Relaxed point defects in CuGaMg2Se4 (I-42m)

Each is one defect in a periodic cell, named by the atoms that it adds and removes. Nearby atoms may have rearranged, and its site needn't be the most stable one. Unless it was free, the lattice is the bulk crystal's, which may come from another functional.

Mg in place of one Se atom (Cu6Ga6Mg13Se23, charge +2), relaxed in r2SCAN:
48
Lattice="2.8893 -8.668 -5.7531 2.8893 8.668 -5.7531 8.668 -2.8893 5.7531" pbc="T T T"
Mg 5.814 -2.971 -8.608
Mg 4.912 3.591 -7.624
Se 7.259 -1.405 -7.202
Se 4.371 1.243 -7.161
Se 4.414 -4.475 -7.03
Cu 8.691 -2.926 -5.887
Cu 2.987 -2.946 -5.758
Cu 2.957 2.779 -5.844
Ga 5.835 -0.087 -5.74
Ga 11.391 0.02 -5.726
Cu 8.633 2.908 -5.738
Ga 5.896 -6.121 -5.42
Mg 3.234 -6.082 -5.289
Se 7.307 -4.362 -4.462
Se 4.394 4.33 -4.48
Se 12.983 -4.445 -4.387
Se 4.404 -1.496 -4.407
Se 10.071 -1.488 -4.449
Se 7.22 1.414 -4.443
Mg 5.69 -8.466 -2.948
Mg 8.746 -5.757 -2.906
Mg 11.492 -2.969 -2.926
Mg 5.862 -2.945 -2.911
Mg 2.994 0.011 -2.909
Mg 8.663 -0.009 -2.899
Mg 5.805 2.868 -2.885
Se 7.222 -7.155 -1.366
Se 7.281 -1.488 -1.367
Se 1.519 -1.439 -1.362
Se 10.199 1.424 -1.41
Se 7.319 4.3 -1.399
Se 10.162 -9.999 -1.281
Se 10.154 -4.391 -1.299
Se 4.32 -4.252 -1.307
Se 4.392 1.423 -1.34
Cu 11.252 5.427 -0.31
Cu 5.852 -0.028 -0.059
Ga 8.701 2.824 -0.053
Ga 8.725 -2.889 -0.045
Ga 2.993 -2.777 0.105
Se 7.201 -4.243 1.29
Se 10.166 -1.482 1.314
Se 7.264 1.433 1.291
Se 10.122 -7.294 1.404
Se 4.335 -1.288 1.403
Mg 8.585 -5.616 2.843
Mg 8.763 0.046 2.764
Mg 5.781 -2.833 2.862

Mg in place of one Se atom (Cu6Ga6Mg13Se23, charge +4), relaxed in r2SCAN:
48
Lattice="2.8893 -8.668 -5.7531 2.8893 8.668 -5.7531 8.668 -2.8893 5.7531" pbc="T T T"
Mg 5.625 -2.944 -8.761
Mg 9.014 -0.407 -8.035
Mg 5.432 3.135 -8.022
Se 7.022 -1.542 -7.153
Se 4.329 -4.478 -6.993
Se 4.21 1.285 -6.961
Ga 6.512 -5 -6.102
Cu 8.575 -2.951 -5.915
Cu 2.858 -2.938 -5.691
Ga 5.766 -0.073 -5.7
Ga 11.593 0.052 -5.557
Cu 8.653 2.862 -5.557
Ga 5.829 5.82 -5.542
Se 12.861 -4.358 -4.451
Se 10.088 -1.487 -4.498
Se 4.453 -1.639 -4.422
Se 7.198 1.323 -4.384
Se 4.311 4.335 -4.399
Se 7.376 -4.164 -4.143
Mg 3.083 -0.154 -3.08
Mg 5.773 2.824 -2.956
Mg 11.452 -2.912 -2.885
Mg 8.716 -0.053 -2.859
Mg 11.592 2.916 -2.794
Mg 8.719 -5.794 -2.709
Mg 5.784 -2.831 -2.643
Se 7.191 4.334 -1.461
Se 10.195 -9.974 -1.321
Se 1.582 -1.342 -1.282
Se 10.117 1.443 -1.313
Mg 1.426 1.459 -1.297
Se 7.286 -7.188 -1.159
Se 10.138 -4.325 -1.216
Se 7.312 -1.418 -1.208
Se 4.192 1.496 -1.225
Se 4.365 -4.28 -1.125
Cu 11.182 5.415 -0.383
Ga 8.609 2.906 -0.116
Cu 5.784 -0.003 0.015
Ga 8.675 -2.924 0.105
Cu 11.502 -0.025 0.072
Se 7.075 1.621 1.235
Se 7.269 -4.35 1.428
Se 4.349 -1.333 1.437
Se 10.213 -7.267 1.493
Se 10.104 -1.457 1.553
Mg 8.467 0.169 2.603
Mg 5.844 -2.869 2.868

Mg in place of one Se atom (Cu6Ga6Mg13Se23, charge -2), loosely relaxed in r2SCAN:
48
Lattice="2.8893 -8.668 -5.7531 2.8893 8.668 -5.7531 8.668 -2.8893 5.7531" pbc="T T T"
Cu 5.625 0.152 -11.176
Mg 5.882 2.031 -9.306
Mg 5.866 -2.794 -8.729
Se 4.406 -4.162 -7.131
Se 7.216 -1.285 -7.083
Se 4.337 1.406 -7.091
Cu 8.78 -2.681 -5.834
Cu 2.917 2.939 -5.755
Cu 2.878 -2.915 -5.695
Ga 5.69 -0.031 -5.686
Cu 8.657 2.794 -5.63
Ga 5.674 -5.568 -5.345
Se 4.388 4.432 -4.517
Se 12.834 -4.367 -4.408
Se 7.442 -4.054 -4.385
Se 4.352 -1.537 -4.308
Se 10.201 -1.368 -4.345
Se 7.138 1.409 -4.325
Mg 2.808 -0.017 -3.001
Mg 8.677 -5.663 -2.861
Mg 5.633 2.938 -2.921
Mg 11.504 2.914 -2.898
Mg 11.5 -2.919 -2.769
Mg 8.564 -0.076 -2.824
Mg 5.682 -3.174 -2.735
Mg 5.608 -8.017 -2.427
Se 4.699 -5.443 -2.021
Se 1.278 -1.286 -1.376
Se 4.249 1.401 -1.444
Se 10.025 1.464 -1.371
Se 7.179 4.381 -1.425
Se 10.164 -10.055 -1.323
Se 7.051 -1.492 -1.273
Se 10.052 -4.287 -1.192
Se 7.527 -7.12 -1.086
Ga 3.291 -2.951 -0.36
Ga 8.555 2.899 -0.042
Ga 8.86 -8.638 0.136
Ga 8.55 -2.841 0.058
Cu 5.604 0.021 0.08
Mg 2.352 0.479 0.266
Se 10.033 -1.371 1.308
Se 7.156 1.475 1.348
Se 7.057 -4.221 1.413
Se 10.281 -7.306 1.537
Se 4.027 -1.005 1.63
Mg 5.623 -2.617 2.893
Mg 8.717 0.151 2.924

Mg in place of one Se atom (Cu6Ga6Mg13Se23, charge +1, atomic moments summing to 0.4 μB), relaxed in r2SCAN:
48
Lattice="2.8893 -8.668 -5.7531 2.8893 8.668 -5.7531 8.668 -2.8893 5.7531" pbc="T T T"
Mg 5.786 -3.015 -8.523
Mg 4.898 3.568 -7.688
Se 7.267 -1.346 -7.27
Se 4.334 1.247 -7.126
Se 4.428 -4.576 -6.93
Cu 8.72 -2.828 -5.947
Cu 3.005 -2.973 -5.756
Ga 5.854 -0.086 -5.761
Ga 11.381 0.031 -5.823
Cu 2.95 2.796 -5.825
Ga 6.053 -6.124 -5.316
Mg 3.278 -6.306 -5.142
Se 7.407 -4.244 -4.46
Se 10.097 -1.457 -4.461
Se 7.246 1.416 -4.461
Se 4.38 4.336 -4.46
Se 12.986 -4.489 -4.36
Se 4.413 -1.49 -4.411
Mg 5.411 -8.295 -3.275
Mg 8.723 -5.75 -2.894
Mg 11.508 -2.967 -2.949
Mg 5.872 -2.934 -2.906
Mg 2.996 0.004 -2.883
Mg 8.673 -0.013 -2.902
Mg 5.828 2.869 -2.909
Se 7.142 -7.206 -1.486
Se 4.443 1.422 -1.366
Se 10.194 1.431 -1.408
Se 7.323 4.3 -1.404
Se 10.119 -10.056 -1.305
Se 10.171 -4.396 -1.3
Se 4.301 -4.263 -1.33
Se 7.292 -1.483 -1.347
Se 1.476 -1.424 -1.347
Cu 5.773 -5.785 -0.05
Ga 8.742 -2.898 -0.037
Cu 5.829 -0.056 -0.022
Ga 8.689 2.82 -0.028
Cu 11.433 5.585 -0.003
Ga 2.963 -2.777 0.078
Se 7.193 -4.253 1.271
Se 10.158 -1.48 1.342
Se 7.257 1.416 1.325
Se 10.116 -7.304 1.357
Se 4.257 -1.282 1.402
Mg 8.595 -5.63 2.82
Mg 5.753 -2.815 2.831
Mg 8.736 0.016 2.837

Mg in place of one Se atom (Cu6Ga6Mg13Se23, charge +3, atomic moments summing to 0.7 μB), loosely relaxed in r2SCAN:
48
Lattice="2.8893 -8.668 -5.7531 2.8893 8.668 -5.7531 8.668 -2.8893 5.7531" pbc="T T T"
Mg 5.622 -2.988 -8.712
Mg 9.015 -0.386 -8.04
Mg 5.416 3.156 -8
Se 7.032 -1.509 -7.14
Se 4.248 -4.471 -7.027
Se 4.207 1.288 -6.96
Ga 6.777 -4.738 -6.455
Cu 8.577 -2.959 -5.843
Ga 5.756 -0.069 -5.684
Ga 11.599 0.036 -5.553
Cu 8.648 2.851 -5.584
Ga 5.823 5.822 -5.552
Se 10.089 -1.486 -4.467
Se 12.886 -4.376 -4.433
Se 4.435 -1.642 -4.432
Se 7.185 1.345 -4.371
Se 4.321 4.33 -4.408
Se 7.269 -4.269 -4.161
Mg 3.103 -0.141 -3.055
Mg 11.455 -2.935 -2.875
Mg 5.725 2.8 -2.901
Mg 8.7 -5.761 -2.753
Mg 8.695 -0.053 -2.846
Mg 11.573 2.918 -2.788
Mg 5.817 -2.851 -2.691
Se 7.213 4.321 -1.44
Se 10.19 -9.988 -1.306
Se 1.569 -1.357 -1.281
Se 4.181 1.402 -1.257
Se 10.113 1.432 -1.305
Se 7.31 -7.191 -1.161
Se 10.122 -4.329 -1.213
Se 7.295 -1.423 -1.206
Mg 1.513 1.538 -1.222
Se 4.369 -4.268 -1.137
Cu 11.199 5.426 -0.369
Ga 8.61 2.89 -0.088
Cu 11.509 -5.844 0.043
Cu 5.744 -0.018 -0.005
Ga 8.67 -2.916 0.105
Cu 11.495 -0.037 0.092
Se 7.069 1.589 1.233
Se 7.256 -4.356 1.423
Se 10.199 -7.266 1.509
Se 4.345 -1.355 1.457
Se 10.083 -1.468 1.561
Mg 8.498 0.214 2.659
Mg 5.85 -2.88 2.886

Mg in place of one Se atom (Cu6Ga6Mg13Se23, charge -1, atomic moments summing to 0.5 μB), loosely relaxed in r2SCAN:
48
Lattice="2.8893 -8.668 -5.7531 2.8893 8.668 -5.7531 8.668 -2.8893 5.7531" pbc="T T T"
Mg 5.869 2.096 -9.265
Mg 5.903 -2.831 -8.702
Se 4.365 -4.149 -7.127
Se 7.217 -1.278 -7.086
Se 4.351 1.412 -7.112
Cu 8.727 -2.725 -5.797
Cu 2.931 2.948 -5.762
Ga 5.688 -0.027 -5.687
Cu 14.248 -2.84 -5.606
Cu 8.652 2.797 -5.604
Ga 5.565 -5.621 -5.478
Se 7.32 -4.164 -4.462
Se 4.412 4.421 -4.512
Se 12.884 -4.353 -4.351
Se 4.331 -1.522 -4.316
Se 10.167 -1.388 -4.333
Se 7.135 1.404 -4.322
Mg 2.811 0.03 -3.022
Mg 8.65 -5.663 -2.883
Mg 5.678 2.952 -2.909
Mg 5.649 -3.187 -2.754
Mg 8.561 -0.059 -2.805
Mg 11.48 -2.911 -2.748
Mg 5.697 -8.037 -2.343
Se 4.742 -5.496 -2.026
Se 1.319 -1.288 -1.38
Se 4.235 1.453 -1.421
Se 10.045 1.479 -1.363
Se 7.197 4.396 -1.388
Se 10.171 -10.014 -1.301
Se 7.028 -1.495 -1.299
Se 10.019 -4.282 -1.209
Se 7.57 -7.086 -1.029
Ga 3.321 -3.003 -0.34
Ga 8.529 -2.827 0.044
Ga 8.606 2.93 -0.04
Cu 11.5 -5.783 0.072
Cu 5.644 0.062 0.07
Ga 8.837 -8.644 0.183
Mg 2.424 0.392 0.242
Se 10.024 -1.355 1.286
Se 7.187 1.52 1.335
Se 7.05 -4.2 1.421
Se 10.274 -7.303 1.564
Se 4.071 -0.981 1.647
Mg 8.598 -5.737 2.849
Mg 5.639 -2.625 2.926
Mg 8.711 0.158 2.896

Mg in place of one Cu atom (Cu5Ga6Mg13Se24, charge +1), loosely relaxed in r2SCAN:
48
Lattice="2.8893 -8.668 -5.7531 2.8893 8.668 -5.7531 8.668 -2.8893 5.7531" pbc="T T T"
Mg 5.793 -2.919 -8.595
Mg 8.701 -0.014 -8.585
Mg 5.761 2.922 -8.584
Se 4.336 -4.355 -7.084
Se 7.214 -1.432 -7.099
Se 4.347 1.431 -7.094
Ga 5.824 -5.742 -5.777
Cu 8.671 -2.883 -5.755
Ga 5.786 0 -5.755
Cu 2.894 -2.882 -5.749
Ga 11.525 0.038 -5.731
Cu 8.661 2.89 -5.727
Ga 5.804 5.743 -5.728
Se 4.402 -7.155 -4.351
Se 12.923 -4.401 -4.36
Se 7.226 -4.328 -4.415
Se 4.358 -1.442 -4.426
Se 10.124 -1.431 -4.42
Se 7.21 1.433 -4.413
Se 4.333 4.341 -4.42
Mg 8.667 -5.769 -2.876
Mg 5.783 -2.882 -2.876
Mg 2.927 0.018 -2.925
Mg 8.655 -0.006 -2.879
Mg 5.775 2.884 -2.888
Mg 11.529 2.852 -2.92
Mg 8.624 5.763 -2.923
Mg 11.514 -2.87 -2.834
Se 10.042 -10.045 -1.413
Se 1.505 -1.512 -1.412
Se 7.231 -7.209 -1.326
Se 4.341 -4.319 -1.325
Se 10.091 -4.33 -1.326
Se 7.234 -1.458 -1.337
Se 4.32 1.457 -1.346
Se 10.099 1.45 -1.342
Se 7.224 4.328 -1.35
Ga 8.658 -2.892 0.001
Cu 5.774 -0.007 -0.014
Cu 11.553 -0.012 -0.001
Ga 8.616 2.848 -0.042
Se 10.118 -7.24 1.33
Se 7.227 -4.319 1.346
Se 10.099 -1.458 1.335
Se 4.306 -1.437 1.323
Se 7.205 1.452 1.328
Mg 8.689 0.034 2.826
Mg 8.664 -2.887 5.748

Ga in place of one Se atom (Cu6Ga7Mg12Se23, charge +1), relaxed in r2SCAN:
48
Lattice="2.8893 -8.668 -5.7531 2.8893 8.668 -5.7531 8.668 -2.8893 5.7531" pbc="T T T"
Mg 5.727 -2.898 -8.674
Mg 5.571 2.89 -8.433
Mg 8.835 -0.209 -8.325
Se 4.38 -4.328 -7.107
Se 7.104 -1.448 -7.084
Se 4.223 1.372 -7.013
Ga 5.889 -5.858 -5.796
Cu 14.143 -2.994 -5.777
Cu 2.94 -2.877 -5.797
Cu 8.669 -2.841 -5.806
Ga 5.73 0.001 -5.694
Ga 4.124 -7.266 -4.81
Se 7.264 -4.312 -4.468
Se 7.236 1.445 -4.475
Se 4.318 4.384 -4.46
Se 12.839 -4.417 -4.401
Se 4.321 -1.448 -4.379
Se 10.118 -1.396 -4.443
Mg 5.836 2.958 -2.985
Mg 8.692 -5.737 -2.936
Mg 5.808 -2.913 -2.92
Mg 11.478 -2.893 -2.883
Mg 8.648 0.015 -2.894
Mg 2.932 0.081 -2.892
Se 4.476 1.486 -1.478
Se 4.279 -4.285 -1.368
Se 7.238 -1.473 -1.37
Se 10.091 1.49 -1.383
Se 7.237 4.389 -1.403
Se 10.108 -10.002 -1.334
Se 7.261 -7.152 -1.334
Se 10.094 -4.343 -1.326
Se 1.438 -1.292 -1.268
Cu 5.787 -0.006 -0.082
Ga 8.574 2.857 -0.071
Cu 5.755 -5.71 -0.015
Ga 8.675 -2.877 -0.024
Ga 2.854 -2.841 0.006
Cu 11.489 0.035 0.012
Ga 8.669 -8.589 0.06
Se 7.231 -4.292 1.327
Se 4.289 -1.36 1.309
Se 10.075 -1.441 1.344
Se 7.191 1.428 1.296
Se 10.176 -7.196 1.363
Mg 5.802 -2.83 2.84
Mg 8.71 0.089 2.846
Mg 8.678 -5.698 2.896

Ga in place of one Se atom (Cu6Ga7Mg12Se23, charge +3), relaxed in r2SCAN:
48
Lattice="2.8893 -8.668 -5.7531 2.8893 8.668 -5.7531 8.668 -2.8893 5.7531" pbc="T T T"
Mg 5.704 -2.915 -8.755
Mg 8.914 -0.379 -8.147
Mg 5.365 3.229 -8.006
Se 4.306 -4.387 -7.057
Se 7.038 -1.548 -7.076
Se 4.264 1.267 -7.082
Ga 6.226 -5.406 -6.07
Cu 8.667 -2.886 -5.843
Cu 2.911 -2.83 -5.715
Ga 5.729 -0.054 -5.679
Ga 11.493 0.033 -5.677
Cu 8.655 2.902 -5.644
Ga 5.788 5.862 -5.645
Ga 3.475 -6.717 -5.218
Se 12.925 -4.341 -4.465
Se 4.33 4.337 -4.456
Se 10.078 -1.448 -4.448
Se 7.203 1.387 -4.444
Se 7.279 -4.276 -4.331
Se 4.304 -1.446 -4.334
Mg 5.817 2.889 -2.961
Mg 8.707 -5.838 -2.87
Mg 11.456 -2.948 -2.925
Mg 8.659 0 -2.876
Mg 2.875 0.079 -2.901
Mg 5.751 -2.846 -2.822
Se 10.069 -9.985 -1.4
Se 10.143 1.478 -1.42
Se 7.232 4.349 -1.42
Se 7.231 -7.178 -1.268
Se 10.104 -4.381 -1.335
Se 7.254 -1.451 -1.333
Se 1.497 -1.4 -1.332
Se 4.397 1.448 -1.333
Se 4.363 -4.241 -1.207
Cu 11.266 5.555 -0.325
Cu 11.582 0.007 -0.106
Ga 8.665 2.89 -0.118
Ga 8.703 -2.888 -0.042
Cu 5.879 0 0.024
Se 10.239 -7.333 1.349
Se 7.299 -4.319 1.321
Se 10.137 -1.435 1.273
Se 7.267 1.506 1.289
Se 4.325 -1.328 1.377
Mg 8.695 0.011 2.715
Mg 8.72 -5.734 2.847
Mg 5.794 -2.922 2.777

Ga in place of one Se atom (Cu6Ga7Mg12Se23, charge -1), relaxed in r2SCAN:
48
Lattice="2.8893 -8.668 -5.7531 2.8893 8.668 -5.7531 8.668 -2.8893 5.7531" pbc="T T T"
Mg 5.786 -2.799 -8.684
Mg 8.456 0.351 -8.341
Mg 6.054 2.639 -8.338
Se 4.4 -4.265 -7.179
Se 7.219 -1.448 -7.031
Se 4.307 1.379 -6.986
Ga 5.752 -5.862 -5.736
Cu 2.921 -2.956 -5.75
Cu 8.744 -2.883 -5.722
Ga 5.749 -0.08 -5.681
Ga 4.155 -7.383 -4.705
Se 12.942 -4.341 -4.507
Se 7.279 -4.32 -4.439
Se 10.185 -1.438 -4.382
Se 7.237 1.399 -4.423
Se 4.328 4.394 -4.442
Se 4.325 -1.494 -4.346
Mg 5.802 2.924 -2.958
Mg 8.686 -5.755 -2.902
Mg 5.824 -2.954 -2.881
Mg 11.589 -2.927 -2.856
Mg 2.912 0.038 -2.867
Mg 8.658 -0.046 -2.865
Se 10.049 -10.092 -1.494
Se 1.4 -1.491 -1.483
Se 10.1 1.444 -1.388
Se 4.415 1.487 -1.45
Se 7.24 4.368 -1.425
Se 10.125 -4.35 -1.298
Se 7.215 -1.477 -1.308
Se 7.374 -7.178 -1.215
Se 4.353 -4.233 -1.221
Ga 8.628 2.888 -0.065
Ga 8.792 -8.714 0.044
Cu 5.808 -5.764 0.039
Ga 8.673 -2.902 0.012
Ga 2.822 -2.772 -0.003
Cu 5.717 -0.011 -0.011
Cu 11.512 0.023 0.03
Se 7.21 1.451 1.292
Se 10.358 -7.449 1.42
Se 7.247 -4.3 1.395
Se 10.087 -1.449 1.353
Se 4.074 -1.191 1.383
Mg 5.642 -2.76 2.734
Mg 8.741 -5.922 2.761
Mg 8.7 0.08 2.865
Cu 8.554 -2.947 5.557

Ga in place of one Se atom (Cu6Ga7Mg12Se23, charge -3), loosely relaxed in r2SCAN:
48
Lattice="2.8893 -8.668 -5.7531 2.8893 8.668 -5.7531 8.668 -2.8893 5.7531" pbc="T T T"
Mg 5.807 -2.772 -8.626
Se 4.386 -4.246 -7.181
Se 7.295 -1.435 -7.022
Se 4.301 1.472 -6.978
Cu 2.95 -2.863 -5.823
Ga 5.833 0.018 -5.76
Cu 8.734 -2.881 -5.651
Cu 2.861 2.932 -5.647
Ga 5.494 -6.036 -5.463
Se 7.246 -4.357 -4.452
Se 12.975 -4.318 -4.477
Se 4.381 -1.422 -4.423
Se 10.207 -1.398 -4.377
Se 7.257 1.466 -4.391
Se 4.357 4.412 -4.394
Ga 4.058 -7.506 -4.279
Mg 5.824 -8.678 -2.975
Mg 2.838 -5.794 -2.953
Mg 8.598 -5.777 -2.901
Mg 5.79 -2.988 -2.945
Mg 11.638 -2.858 -2.857
Mg 2.954 0.036 -2.88
Mg 8.689 -0.011 -2.875
Mg 5.772 2.915 -2.873
Mg 11.526 2.921 -2.851
Se 10.143 -10.063 -1.379
Se 7.229 -7.263 -1.351
Se 4.301 -4.374 -1.391
Se 10.101 -4.31 -1.382
Se 1.485 -1.451 -1.41
Se 7.232 -1.497 -1.392
Se 4.365 1.48 -1.413
Se 7.261 4.356 -1.355
Se 10.082 1.465 -1.313
Cu 5.778 -5.791 -0.063
Cu 5.736 -0.017 -0.116
Ga 8.752 -8.584 0.01
Ga 2.958 -2.868 -0.032
Ga 8.67 -2.898 -0.026
Ga 8.588 2.869 0.074
Se 7.225 -4.338 1.307
Se 4.445 -1.507 1.326
Se 7.139 1.381 1.34
Se 10.103 -7.072 1.358
Se 10.057 -1.463 1.365
Mg 5.846 -2.879 2.887
Mg 8.701 0.097 2.901
Cu 8.62 -2.971 5.616

Ga in place of one Se atom (Cu6Ga7Mg12Se23, charge +2, atomic moments summing to 0.6 μB), loosely relaxed in r2SCAN:
48
Lattice="2.8893 -8.668 -5.7531 2.8893 8.668 -5.7531 8.668 -2.8893 5.7531" pbc="T T T"
Mg 5.76 -2.914 -8.712
Mg 8.959 -0.318 -8.188
Mg 5.373 3.198 -8.075
Se 4.313 -4.29 -7.146
Se 7.096 -1.476 -7.085
Se 4.262 1.279 -7.064
Ga 5.832 -5.678 -5.818
Cu 8.677 -2.874 -5.837
Cu 2.932 -2.821 -5.792
Ga 5.746 -0.035 -5.666
Ga 11.571 0.039 -5.692
Cu 8.66 2.91 -5.676
Ga 3.771 -7.067 -4.933
Se 10.113 -1.426 -4.461
Se 4.345 4.346 -4.47
Se 12.905 -4.402 -4.438
Se 7.239 -4.301 -4.429
Se 4.313 -1.449 -4.355
Se 7.198 1.431 -4.427
Mg 8.69 -5.771 -2.931
Mg 5.795 -2.879 -2.88
Mg 11.477 -2.936 -2.931
Mg 8.668 0.008 -2.899
Mg 2.891 0.074 -2.902
Mg 5.775 2.908 -2.908
Se 10.105 -10.005 -1.395
Se 10.085 -4.344 -1.352
Se 7.244 -1.44 -1.365
Se 4.331 1.486 -1.361
Se 10.144 1.478 -1.422
Se 7.249 4.354 -1.412
Se 7.283 -7.153 -1.275
Se 4.357 -4.244 -1.256
Se 1.473 -1.375 -1.312
Cu 11.245 5.586 -0.221
Cu 5.802 0.033 -0.087
Cu 11.562 0 -0.082
Ga 8.638 2.855 -0.1
Ga 8.688 -2.861 -0.047
Ga 2.897 -2.811 0.078
Se 10.258 -7.276 1.341
Se 7.283 -4.3 1.314
Se 10.11 -1.426 1.294
Se 4.331 -1.336 1.346
Se 7.218 1.466 1.266
Mg 8.718 -5.722 2.833
Mg 5.807 -2.893 2.8
Mg 8.702 0.069 2.768

Ga in place of one Se atom (Cu6Ga7Mg12Se23, charge -2, atomic moments summing to 0.4 μB), loosely relaxed in r2SCAN:
48
Lattice="2.8893 -8.668 -5.7531 2.8893 8.668 -5.7531 8.668 -2.8893 5.7531" pbc="T T T"
Mg 5.796 -2.782 -8.672
Mg 8.568 0.188 -8.532
Mg 5.927 2.753 -8.523
Se 4.39 -4.242 -7.185
Se 7.252 -1.443 -7.032
Se 4.314 1.423 -7.003
Cu 2.927 -2.915 -5.77
Cu 8.734 -2.886 -5.686
Ga 5.786 -0.033 -5.724
Ga 5.619 -5.939 -5.641
Ga 4.12 -7.434 -4.519
Se 12.956 -4.331 -4.508
Se 7.256 -4.337 -4.448
Se 4.353 -1.455 -4.381
Se 10.199 -1.413 -4.39
Se 7.244 1.43 -4.411
Se 4.339 4.394 -4.429
Mg 8.64 -5.76 -2.899
Mg 5.81 -2.966 -2.908
Mg 11.612 -2.896 -2.87
Mg 2.93 0.033 -2.86
Mg 8.67 -0.035 -2.877
Mg 11.569 2.833 -2.916
Mg 5.783 2.914 -2.919
Se 10.082 -10.071 -1.443
Se 1.448 -1.486 -1.443
Se 4.395 1.48 -1.424
Se 10.079 1.451 -1.354
Se 7.242 4.35 -1.385
Se 7.304 -7.213 -1.273
Se 4.341 -4.296 -1.288
Se 10.117 -4.327 -1.339
Se 7.225 -1.484 -1.344
Ga 8.781 -8.638 0.031
Cu 5.805 -5.772 0.012
Ga 8.68 -2.894 -0.006
Ga 2.895 -2.818 -0.006
Cu 5.72 -0.03 -0.045
Cu 11.518 0.025 0.042
Ga 8.602 2.871 0.004
Se 7.172 1.416 1.321
Se 10.217 -7.256 1.411
Se 7.249 -4.31 1.358
Se 10.08 -1.453 1.363
Se 4.26 -1.372 1.383
Mg 5.744 -2.838 2.818
Mg 8.7 0.087 2.889
Cu 8.589 -2.949 5.576

Ga in place of one Cu atom (Cu5Ga7Mg12Se24, charge +2), loosely relaxed in r2SCAN:
48
Lattice="2.8893 -8.668 -5.7531 2.8893 8.668 -5.7531 8.668 -2.8893 5.7531" pbc="T T T"
Mg 5.816 -2.906 -8.581
Mg 8.682 -0.057 -8.566
Mg 5.723 2.918 -8.57
Se 4.316 -4.339 -7.1
Se 7.198 -1.439 -7.06
Se 4.346 1.429 -7.071
Ga 5.819 -5.734 -5.84
Cu 2.893 2.883 -5.752
Cu 8.653 2.876 -5.759
Ga 2.892 -8.661 -5.748
Cu 8.63 -2.915 -5.733
Ga 5.765 -0.006 -5.72
Ga 11.507 0.031 -5.673
Ga 5.817 5.744 -5.666
Se 4.331 -7.22 -4.408
Se 7.174 -4.367 -4.399
Se 13.004 -4.321 -4.42
Se 10.106 -1.46 -4.418
Se 4.325 -1.448 -4.405
Se 7.213 1.438 -4.42
Se 4.324 4.345 -4.407
Mg 8.672 -5.776 -2.887
Mg 5.773 -2.869 -2.87
Mg 8.655 0 -2.885
Mg 2.918 0.054 -2.93
Mg 5.781 2.879 -2.889
Mg 11.507 2.877 -2.936
Mg 8.648 5.719 -2.934
Mg 11.525 -2.839 -2.823
Se 10.105 -4.337 -1.357
Se 10.122 1.452 -1.354
Se 10.119 -10.119 -1.346
Se 7.253 -7.247 -1.347
Se 4.307 -4.298 -1.336
Se 1.438 -1.43 -1.34
Se 7.237 -1.448 -1.346
Se 4.333 1.444 -1.338
Se 7.216 4.341 -1.345
Ga 8.633 2.854 -0.098
Cu 11.551 -5.759 0
Ga 8.673 -2.889 -0.039
Cu 5.815 0.006 0.004
Se 10.119 -7.227 1.336
Se 7.233 -4.326 1.293
Se 10.102 -1.459 1.31
Se 4.338 -1.422 1.344
Se 7.255 1.479 1.332
Mg 8.72 0.019 2.81

Ga in place of one Mg atom (Cu6Ga7Mg11Se24, charge -1), relaxed in r2SCAN:
48
Lattice="2.8893 -8.668 -5.7531 2.8893 8.668 -5.7531 8.668 -2.8893 5.7531" pbc="T T T"
Mg 8.528 0.053 -8.683
Mg 5.786 -2.879 -8.647
Ga 5.655 3.026 -8.574
Se 4.37 -4.346 -7.139
Se 7.203 -1.45 -7.09
Se 4.279 1.296 -6.921
Ga 5.796 -5.815 -5.802
Cu 8.69 -2.896 -5.753
Ga 5.731 -0.113 -5.674
Cu 2.887 2.856 -5.687
Cu 8.72 2.847 -5.64
Se 4.308 -7.186 -4.53
Se 7.21 -4.35 -4.444
Se 12.999 -4.324 -4.427
Se 10.139 -1.415 -4.443
Se 7.216 1.362 -4.382
Se 4.37 4.364 -4.403
Se 4.327 -1.572 -4.326
Mg 8.639 -5.78 -2.898
Mg 11.578 -2.85 -2.881
Mg 2.91 -0.04 -2.86
Mg 8.712 -0.012 -2.861
Mg 5.81 2.881 -2.915
Mg 5.819 -2.95 -2.797
Se 10.064 -10.088 -1.377
Se 7.105 -7.2 -1.437
Se 10.072 -4.284 -1.407
Se 4.381 1.439 -1.386
Se 7.251 4.314 -1.362
Se 1.479 -1.503 -1.348
Se 7.276 -1.445 -1.32
Se 10.144 1.443 -1.319
Se 4.48 -4.255 -1.125
Ga 8.583 -8.613 -0.12
Cu 11.563 -5.742 -0.084
Ga 2.95 -2.862 0.036
Ga 8.682 -2.899 0.021
Cu 5.795 -0.011 0.021
Ga 8.689 2.894 -0.012
Se 9.964 -7.109 1.074
Se 7.249 1.471 1.34
Se 7.278 -4.314 1.406
Se 10.093 -1.478 1.403
Se 4.304 -1.375 1.4
Mg 8.719 -5.831 2.855
Mg 5.765 -2.87 2.851
Mg 8.655 0.003 2.889
Cu 8.666 -2.898 5.706
